Monoclinic Ti7Mn2 from first principles

The starting structure is a guess, made by putting other elements into another crystal's structure, and relaxing or resizing it with learned potentials.

We optimised the atoms and lattice with plane-wave r2SCAN in VASP, keeping the symmetry. For comparison we relaxed it with PBEsol (VASP), the machine-learned potential SevenNet-l3i5 and OFR2 (VASP).

Computing times, on virtual CPUs of a shared AMD EPYC server
Method | k-points | One run
r2SCAN (VASP) | 11×11×4 | not given
r2SCAN (GPAW) | 11×11×4 | 23 min on 8 CPUs
PBEsol (VASP) | 11×11×4 | not given
SCAN (VASP) | 11×11×4 | not given
OFR2 (VASP) | 11×11×4 | not given
SevenNet-l3i5 | n/a | under 1 s on 1 CPU
One run is the wall time to compute the 9-atom cell from scratch, at fixed geometry with those k-points, plus any analysis of its bands, orbitals and charges, which differs between methods.

The properties listed below are for a state with no moment on Mn. The formation energy's elemental references include antiferromagnetic fcc Mn. OFR2 is an orbital-free form of r2SCAN, made for metals, which takes the density's Laplacian in place of the kinetic energy density. The density of states is a broadened average over interpolated bands, and can be 20% or more from the value at the Fermi level itself.

The crystal is monoclinic (C2/m). Its primitive cell in extended XYZ format, in Å:
9
Lattice="5.2617 -0.0001 -0.0295 4.3832 2.9108 -0.0295 -2.9389 -0.8869 9.0944" pbc="T T T"
Ti 0 0 0
Ti -0.709 -0.214 2.886
Ti 7.415 2.238 6.149
Ti 2.619 0.791 1.111
Ti 4.087 1.233 7.924
Ti 1.88 0.567 3.853
Ti 4.826 1.456 5.182
Mn 0.944 0.285 7.091
Mn 5.762 1.739 1.944

At 0 K, SevenNet-l3i5 finds no imaginary vibration in a supercell of 36 atoms.

Property | Method and value
Formation energy (eV/atom) | r2SCAN gives −0.063, PBEsol gives −0.155, SevenNet-l3i5 gives −0.168, OFR2 gives −0.143
Volume per atom (Å³) | r2SCAN gives 15.45, PBEsol gives 14.87, SevenNet-l3i5 gives 15.21, OFR2 gives 15.18
Bulk modulus (GPa) | SevenNet-l3i5 gives 132
Density of states at E_F (states/eV per atom) | r2SCAN gives 0.91, PBEsol gives 1.06, OFR2 gives 0.97

It has no band gap in r2SCAN, and the states at the Fermi level are mainly Ti d.